Relaxed structures: CdS0.125Te0.875/CdSe0.1875Te0.8125 on CdTe(001)

Each layer is strained to the substrate's lattice, and an alloy is one quasirandom cell.

A superlattice of the two layers (Cd48S4Se5Te39), relaxed in r2SCAN:
96
Lattice="9.232 0 0 0 9.232 0 0 0 37.9565" pbc="T T T"
Cd 0.05 4.477 0.745
Cd 4.578 4.607 0.742
Cd 4.45 0.021 0.941
Cd 0.174 0.131 0.926
Te 6.917 4.552 2.329
S 2.322 0.069 2.411
Te 6.919 0.062 2.356
Te 2.324 4.572 2.417
Cd 2.309 7.093 3.774
Cd 6.934 6.918 3.864
Cd 2.461 2.169 3.957
Cd 6.752 2.308 4.059
Te 0.017 2.286 5.446
Te 4.596 6.94 5.443
S 4.585 2.284 5.475
Te 0.03 6.944 5.451
Cd 4.62 0.14 6.942
Cd 4.6 4.465 6.908
Cd 0.011 4.606 7.05
Cd 9.228 0.006 7.091
Te 2.346 0.017 8.64
Te 6.886 0.017 8.646
Te 2.344 4.6 8.629
Te 6.888 4.597 8.635
Cd 2.305 2.315 10.276
Cd 6.928 2.297 10.309
Cd 2.317 6.919 10.251
Cd 6.917 6.933 10.281
Te 0.02 2.283 11.93
Te 4.598 2.282 11.916
Te 0.02 6.953 11.93
Te 4.598 6.953 11.911
Cd 4.625 4.621 13.482
Cd 9.229 4.606 13.534
Cd 0.169 0.019 13.64
Cd 4.458 -0.001 13.588
S 2.342 0.032 15.082
Te 6.899 0.023 15.06
Te 2.338 4.597 15.12
Te 6.898 4.585 15.154
Cd 2.345 7.095 16.5
Cd 2.458 2.156 16.606
Cd 6.894 6.963 16.685
Cd 6.742 2.253 16.781
Te 0.039 2.25 18.122
S 4.55 2.248 18.167
Te 0.058 6.976 18.174
Te 4.558 6.963 18.256
Cd 4.577 4.415 19.603
Cd 4.518 0.18 19.741
Cd 0.029 4.592 19.686
Cd 0.102 0.021 19.843
Se 2.33 0.062 21.32
Te 6.906 0.058 21.295
Te 2.323 4.562 21.311
Te 6.904 4.556 21.265
Cd 2.335 7.018 22.745
Cd 6.891 6.925 22.832
Cd 2.214 2.223 22.915
Cd 7.026 2.303 23.002
Te 0.027 6.95 24.398
Se 0.033 2.27 24.484
Te 4.59 2.277 24.474
Te 4.582 6.958 24.459
Cd 0.017 4.543 25.927
Cd 0.086 0.057 26.031
Cd 4.598 4.618 26.037
Cd 4.519 0.002 26.14
Se 2.277 0.008 27.614
Te 6.946 0.008 27.607
Te 2.278 4.61 27.627
Te 6.95 4.609 27.612
Cd 2.3 7.02 29.141
Cd 2.307 2.215 29.152
Cd 6.928 6.937 29.241
Cd 6.922 2.297 29.255
Te 0.031 2.279 30.834
Te 4.582 2.28 30.843
Te 0.031 6.955 30.831
Te 4.583 6.955 30.842
Cd 0.001 4.619 32.415
Cd 4.524 0.008 32.539
Cd 4.616 4.612 32.453
Cd 0.09 9.231 32.503
Se 2.286 0.014 34.038
Te 6.945 0.011 34.046
Te 2.288 4.609 34.061
Te 6.946 4.605 34.096
Cd 2.274 7.026 35.545
Cd 2.213 2.214 35.587
Cd 7.037 2.271 35.737
Cd 6.962 6.958 35.694
Se 0.062 2.246 37.205
Te 4.572 2.251 37.162
Te 4.567 6.988 37.2
Te 0.058 6.972 37.301
